Relaxed structures: Ti2W10Al3Cu

Biaxial strain was applied to Ti2W10Al3Cu in the (001) plane. Positive strain is tensile. Indices refer to the conventional cell of the ordered crystal (Fmm2). On the tetragonal axes of the simpler crystal in which Cu and Al aren't told apart, (001) is of the type {001}. The atoms and the rest of the lattice relaxed, so that the only stress is the imposed one.

Ti2W10Al3Cu (Fmm2), relaxed in r2SCAN+D3(BJ)-ATM:
{"group": "Fmm2", "cell": {"a": 9.953, "b": 9.963, "c": 9.791}, "sites": [["Al", "4a", 0, 0, 0.8722], ["Al", "8b", 0.25, 0.25, 0.1275], ["Cu", "4a", 0, 0, 0.3732], ["Ti", "8d", 0.2472, 0, 0.2503], ["W", "8c", 0, 0.1253, 0.1243], ["W", "8c", 0, 0.1253, 0.6203], ["W", "8d", 0.2494, 0, 0.501], ["W", "16e", 0.125, 0.2486, 0.377]]}

Ti2W10Al3Cu (Fmm2), +1.5% biaxial strain in the (001) plane, relaxed in r2SCAN:
{"group": "Fmm2", "cell": {"a": 10.127, "b": 10.137, "c": 9.728}, "sites": [["Al", "4a", 0, 0, 0.8723], ["Al", "8b", 0.25, 0.25, 0.1275], ["Cu", "4a", 0, 0, 0.3732], ["Ti", "8d", 0.2469, 0, 0.2503], ["W", "8c", 0, 0.1259, 0.6202], ["W", "8c", 0, 0.1259, 0.124], ["W", "8d", 0.2489, 0, 0.5007], ["W", "16e", 0.1244, 0.248, 0.3772]]}

Ti2W10Al3Cu (Fmm2), +1.5% biaxial strain in the (001) plane, relaxed in PBEsol:
{"group": "Fmm2", "cell": {"a": 10.083, "b": 10.094, "c": 9.682}, "sites": [["Al", "4a", 0, 0, 0.8723], ["Al", "8b", 0.25, 0.25, 0.1275], ["Cu", "4a", 0, 0, 0.3733], ["Ti", "8d", 0.2466, 0, 0.2502], ["W", "8c", 0, 0.1257, 0.1243], ["W", "8c", 0, 0.1258, 0.6201], ["W", "8d", 0.2486, 0, 0.5007], ["W", "16e", 0.1244, 0.2477, 0.3772]]}

Ti2W10Al3Cu (Fmm2), +1.5% biaxial strain in the (001) plane, relaxed in HSE06:
{"group": "Fmm2", "cell": {"a": 10.111, "b": 10.126, "c": 9.707}, "sites": [["Al", "4a", 0, 0, 0.8715], ["Al", "8b", 0.25, 0.25, 0.1282], ["Cu", "4a", 0, 0, 0.3731], ["Ti", "8d", 0.2471, 0, 0.2504], ["W", "8c", 0, 0.1261, 0.6199], ["W", "8c", 0, 0.1263, 0.1232], ["W", "8d", 0.2495, 0, 0.5009], ["W", "16e", 0.1246, 0.2482, 0.3776]]}

Ti2W10Al3Cu (Fmm2), +3% biaxial strain in the (001) plane, relaxed in r2SCAN:
{"group": "Fmm2", "cell": {"a": 10.277, "b": 10.286, "c": 9.647}, "sites": [["Al", "4a", 0, 0, 0.8725], ["Al", "8b", 0.25, 0.25, 0.1275], ["Cu", "4a", 0, 0, 0.3732], ["Ti", "8d", 0.2466, 0, 0.2502], ["W", "8c", 0, 0.1265, 0.6204], ["W", "8c", 0, 0.1266, 0.1239], ["W", "8d", 0.2482, 0, 0.5003], ["W", "16e", 0.1238, 0.2474, 0.3774]]}

Ti2W10Al3Cu (Fmm2), +3% biaxial strain in the (001) plane, relaxed in PBEsol:
{"group": "Fmm2", "cell": {"a": 10.232, "b": 10.244, "c": 9.602}, "sites": [["Al", "4a", 0, 0, 0.8725], ["Al", "8b", 0.25, 0.25, 0.1275], ["Cu", "4a", 0, 0, 0.3734], ["Ti", "8d", 0.2463, 0, 0.2501], ["W", "8c", 0, 0.1264, 0.1242], ["W", "8c", 0, 0.1264, 0.6203], ["W", "8d", 0.2479, 0, 0.5004], ["W", "16e", 0.1238, 0.2471, 0.3773]]}

Ti2W10Al3Cu (Fmm2), +3% biaxial strain in the (001) plane, relaxed in HSE06:
{"group": "Fmm2", "cell": {"a": 10.26, "b": 10.276, "c": 9.626}, "sites": [["Al", "4a", 0, 0, 0.8718], ["Al", "8b", 0.25, 0.25, 0.1282], ["Cu", "4a", 0, 0, 0.3731], ["Ti", "8d", 0.2469, 0, 0.2502], ["W", "8c", 0, 0.1268, 0.6201], ["W", "8c", 0, 0.1271, 0.1232], ["W", "8d", 0.2486, 0, 0.5004], ["W", "16e", 0.1239, 0.2475, 0.3777]]}

Ti2W10Al3Cu (Fmm2), +4.5% biaxial strain in the (001) plane, relaxed in r2SCAN:
{"group": "Fmm2", "cell": {"a": 10.426, "b": 10.436, "c": 9.571}, "sites": [["Al", "4a", 0, 0, 0.8727], ["Al", "8b", 0.25, 0.25, 0.1275], ["Cu", "4a", 0, 0, 0.3732], ["Ti", "8d", 0.2463, 0, 0.2502], ["W", "8c", 0, 0.1272, 0.6203], ["W", "8c", 0, 0.1275, 0.124], ["W", "8d", 0.2473, 0, 0.5], ["W", "16e", 0.1231, 0.2466, 0.3775]]}

Ti2W10Al3Cu (Fmm2), +4.5% biaxial strain in the (001) plane, relaxed in PBEsol:
{"group": "Fmm2", "cell": {"a": 10.381, "b": 10.393, "c": 9.527}, "sites": [["Al", "4a", 0, 0, 0.8727], ["Al", "8b", 0.25, 0.25, 0.1275], ["Cu", "4a", 0, 0, 0.3734], ["Ti", "8d", 0.2459, 0, 0.2501], ["W", "8c", 0, 0.127, 0.6202], ["W", "8c", 0, 0.1272, 0.1243], ["W", "8d", 0.2469, 0, 0.5], ["W", "16e", 0.1231, 0.2463, 0.3774]]}

Ti2W10Al3Cu (Fmm2), +4.5% biaxial strain in the (001) plane, relaxed in r2SCAN+D3(BJ)-ATM:
{"group": "Fmm2", "cell": {"a": 10.401, "b": 10.412, "c": 9.549}, "sites": [["Al", "4a", 0, 0, 0.8726], ["Al", "8b", 0.25, 0.25, 0.1275], ["Cu", "4a", 0, 0, 0.3733], ["Ti", "8d", 0.2464, 0, 0.2502], ["W", "8c", 0, 0.1271, 0.6205], ["W", "8c", 0, 0.1274, 0.124], ["W", "8d", 0.2474, 0, 0.5001], ["W", "16e", 0.1232, 0.2468, 0.3774]]}

Ti2W10Al3Cu (Fmm2), +4.5% biaxial strain in the (001) plane, relaxed in HSE06:
{"group": "Fmm2", "cell": {"a": 10.41, "b": 10.425, "c": 9.552}, "sites": [["Al", "4a", 0, 0, 0.8721], ["Al", "8b", 0.25, 0.25, 0.1282], ["Cu", "4a", 0, 0, 0.3731], ["Ti", "8d", 0.2466, 0, 0.2501], ["W", "8c", 0, 0.1275, 0.6202], ["W", "8c", 0, 0.1281, 0.1233], ["W", "8d", 0.2475, 0, 0.5001], ["W", "16e", 0.1231, 0.2467, 0.3778]]}

Ti2W10Al3Cu (Fmm2), +4.5% biaxial strain in the (001) plane, other dimensions held, relaxed in r2SCAN:
{"group": "Fmm2", "cell": {"a": 10.426, "b": 10.436, "c": 9.816}, "sites": [["Al", "4a", 0, 0, 0.872], ["Al", "8b", 0.25, 0.25, 0.1281], ["Cu", "4a", 0, 0, 0.3727], ["Ti", "8d", 0.2463, 0, 0.2503], ["W", "8c", 0, 0.1267, 0.6191], ["W", "8c", 0, 0.127, 0.1233], ["W", "8d", 0.2479, 0, 0.5004], ["W", "16e", 0.1236, 0.247, 0.3782]]}

Ti2W10Al3Cu (Fmm2), +4.5% biaxial strain in the (001) plane, other dimensions held, relaxed in PBEsol:
{"group": "Fmm2", "cell": {"a": 10.381, "b": 10.393, "c": 9.77}, "sites": [["Al", "4a", 0, 0, 0.8721], ["Al", "8b", 0.25, 0.25, 0.128], ["Cu", "4a", 0, 0, 0.3729], ["Ti", "8d", 0.2459, 0, 0.2502], ["W", "8c", 0, 0.1266, 0.619], ["W", "8c", 0, 0.1268, 0.1237], ["W", "8d", 0.2475, 0, 0.5004], ["W", "16e", 0.1236, 0.2466, 0.3781]]}

Ti2W10Al3Cu (Fmm2), +4.5% biaxial strain in the (001) plane, other dimensions held, relaxed in HSE06:
{"group": "Fmm2", "cell": {"a": 10.41, "b": 10.425, "c": 9.795}, "sites": [["Al", "4a", 0, 0, 0.8711], ["Al", "8b", 0.25, 0.25, 0.129], ["Cu", "4a", 0, 0, 0.3724], ["Ti", "8d", 0.2466, 0, 0.2504], ["W", "8c", 0, 0.1271, 0.6187], ["W", "8c", 0, 0.1277, 0.1221], ["W", "8d", 0.2485, 0, 0.5006], ["W", "16e", 0.1236, 0.2473, 0.3787]]}
